Relaxed structures: Pnma Sb2S3(100) on I4/mmm K2HgO2(001)

1 cell of Sb2S3(100) on 3 of K2HgO2(001), with [010] along [010]; the film is strained by +3.1% and +0.4% in the plane and −1.2% along its normal. The learned potential PET-MAD placed the film on the substrate, for up to three pairs of terminations. DFT then relaxed up to 6 Å on each side of the interface, with the rest of the substrate held and the rest of the film rigid, and the same atoms of each slab alone.

The interface (9 Hg, 18 K, 18 O, 24 S and 16 Sb atoms), relaxed in r2SCAN+rVV10:
85
Lattice="3.856 0 0 0 11.5679 0 0 0 56" pbc="T T F"
K 1.935 1.931 6.574
K 1.935 5.787 6.574
K 1.935 9.643 6.574
O 0.008 0.003 6.995
O 0.008 3.859 6.995
O 0.008 7.715 6.995
Hg 0.004 0.003 8.97
Hg 0.004 3.859 8.97
Hg 0.004 7.715 8.97
O 3.851 -0.001 10.94
O 3.851 3.855 10.94
O 3.851 7.711 10.94
K 1.928 1.928 11.326
K 1.928 5.784 11.326
K 1.928 9.64 11.326
K 0 0 13.565
K 0 3.856 13.565
K 0 7.712 13.565
O 1.928 1.928 13.956
O 1.928 5.784 13.956
O 1.928 9.64 13.956
Hg 1.928 1.928 15.942
Hg 1.928 5.784 15.942
Hg 1.928 9.64 15.942
O 1.928 1.928 17.929
O 1.928 5.784 17.929
O 1.928 9.64 17.929
K 0 0 18.32
K 0 3.856 18.32
K 0 7.712 18.32
K 1.928 1.928 20.559
K 1.928 5.784 20.559
K 1.928 9.64 20.559
O 0 3.854 20.913
O 0 0.002 20.956
O 0 7.713 21.015
Hg 3.854 0.027 22.925
Hg 0 3.824 22.881
Hg 3.855 7.735 22.987
O 0 3.819 24.842
O 3.852 0.03 24.894
O 3.853 7.749 24.964
K 1.93 5.695 25.251
K 1.924 9.717 25.254
K 1.927 1.958 25.388
S 0.016 6.217 27.889
Sb 1.948 7.941 28.498
S 1.943 3.361 28.616
S 0.016 9.78 29.546
Sb 0.015 4.522 29.768
Sb 1.945 0.571 30.471
S 1.945 7.072 30.779
S 0.017 1.873 31.502
Sb 0.016 8.824 31.817
S 1.944 10.625 32.449
S 0.016 4.834 33.486
Sb 1.948 3.073 34.123
S 1.947 7.67 34.393
S 0.018 1.288 35.194
Sb 0.019 6.395 35.452
Sb 1.945 10.493 36.134
S 1.947 4.04 36.384
S 0.017 9.234 37.204
Sb 0.022 2.245 37.462
S 1.949 0.488 38.104
S 0.017 6.277 39.141
Sb 1.941 8.035 39.784
S 1.946 3.442 40.047
S 0.015 9.822 40.854
Sb 0.017 4.715 41.107
Sb 1.945 0.613 41.798
S 1.944 7.069 42.047
S 0.016 1.881 42.855
Sb 0.013 8.861 43.114
S 1.943 10.618 43.765
S 0.017 4.896 44.763
Sb 1.944 3.105 45.418
S 1.942 7.723 45.766
S 0.022 1.366 46.459
Sb 0.015 6.374 46.767
Sb 1.944 10.332 47.526
S 1.945 4.098 47.661
Sb 0.016 2.224 48.733
S 0.015 9.203 48.68
S 1.943 0.536 49.388

The strained slab of Pnma Sb2S3(100) alone (24 S and 16 Sb atoms), relaxed in r2SCAN+rVV10:
40
Lattice="3.856 0 0 0 11.5679 0 0 0 34.56" pbc="T T F"
S 0.021 6.303 6.507
S 1.95 3.409 7.239
Sb 1.948 8.001 7.169
S 0.02 9.86 8.234
Sb 0.022 4.564 8.379
Sb 1.948 0.623 9.129
S 1.95 7.141 9.443
S 0.02 1.951 10.142
Sb 0.02 8.894 10.486
S 1.95 10.699 11.124
S 0.018 4.846 12.145
Sb 1.95 3.085 12.782
S 1.948 7.682 13.051
S 0.019 1.3 13.852
Sb 0.02 6.407 14.11
Sb 1.946 10.505 14.793
S 1.949 4.052 15.042
S 0.019 9.246 15.862
Sb 0.024 2.257 16.121
S 1.95 0.5 16.762
S 0.019 6.289 17.799
Sb 1.942 8.047 18.443
S 1.947 3.453 18.705
S 0.016 9.835 19.513
Sb 0.019 4.727 19.765
Sb 1.947 0.625 20.457
S 1.946 7.081 20.706
S 0.018 1.893 21.513
Sb 0.015 8.873 21.773
S 1.945 10.63 22.424
S 0.019 4.908 23.421
Sb 1.945 3.117 24.077
S 1.944 7.735 24.425
S 0.023 1.378 25.118
Sb 0.017 6.386 25.426
Sb 1.945 10.344 26.184
S 1.947 4.11 26.319
S 0.017 9.215 27.338
Sb 0.018 2.236 27.392
S 1.945 0.548 28.047
